Relaxed crystal structures

FeWO4 (Pc), relaxed in r2SCAN+U:
{"group": "Pc", "cell": {"a": 5.486, "b": 5.521, "c": 5.525, "beta": 115.43}, "sites": [["Fe", "2a", 0, 0.1366, 0], ["W", "2a", 0.4973, 0.3499, 0.5037], ["O", "2a", 0.2205, 0.1421, 0.4313], ["O", "2a", 0.3107, 0.3861, 0.1063], ["O", "2a", 0.6823, 0.3908, 0.8992], ["O", "2a", 0.7687, 0.1338, 0.5777]]}

FeB3O6 (P63/mmc), relaxed in r2SCAN+U:
{"group": "P6_3/mmc", "cell": {"a": 7.317, "c": 5.456}, "sites": [["Fe", "2a", 0, 0, 0], ["O", "6h", 0.1173, 0.2346, 0.25], ["B", "6h", 0.2245, 0.449, 0.25], ["O", "6h", 0.4418, 0.8836, 0.25]]}

FeB3O6 (P63/m), relaxed in r2SCAN+U:
{"group": "P6_3/m", "cell": {"a": 7.007, "c": 5.395}, "sites": [["Fe", "2b", 0, 0, 0], ["B", "6h", 0.1777, 0.4455, 0.25], ["O", "6h", 0.0237, 0.2267, 0.25], ["O", "6h", 0.1127, 0.6011, 0.25]]}

Pb3FeO4(OH) (P63), relaxed in r2SCAN+U:
{"group": "P6_3", "cell": {"a": 8.046, "c": 5.254}, "sites": [["Fe", "2a", 0, 0, 0], ["Pb", "6c", 0.4167, 0.0815, 0.3091], ["O", "6c", 0.2055, 0.1852, 0.2428], ["O", "2b", "2/3", "1/3", 0.0355], ["O", "2b", "2/3", "1/3", 0.5279], ["H", "2b", "2/3", "1/3", 0.8452]]}

FeAs3O6 (R3c), relaxed in r2SCAN+U:
{"group": "R3c", "cell": {"a": 13.636, "c": 5.436}, "sites": [["Fe", "6a", 0, 0, 0], ["As", "18b", 0.2134, 0.2491, 0.3502], ["O", "18b", 0.1204, 0.105, 0.2507], ["O", "18b", 0.3556, 0.2667, 0.3808]]}

FeB3O6 (R-3c), relaxed in r2SCAN+U:
{"group": "R-3c", "cell": {"a": 11.839, "c": 5.432}, "sites": [["Fe", "6b", 0, 0, 0], ["B", "18e", 0.2398, 0, 0.25], ["O", "18e", 0.1251, 0, 0.25], ["O", "18e", 0.5909, 0, 0.25]]}

FeB3O6 (P-1), relaxed in r2SCAN+U:
{"group": "P-1", "cell": {"a": 4.695, "b": 6.707, "c": 7.058, "alpha": 82.84, "beta": 78.3, "gamma": 76.66}, "sites": [["Fe", "2i", 0.1432, 0.4568, 0.2925], ["B", "2i", 0.1463, 0.1863, 0.962], ["B", "2i", 0.3306, 0.7725, 0.5016], ["B", "2i", 0.4549, 0.0703, 0.2435], ["O", "2i", 0.0558, 0.659, 0.1074], ["O", "2i", 0.1853, 0.6116, 0.513], ["O", "2i", 0.232, 0.2129, 0.1337], ["O", "2i", 0.2711, 0.0122, 0.8709], ["O", "2i", 0.3061, 0.9204, 0.3579], ["O", "2i", 0.4972, 0.2374, 0.3575]]}
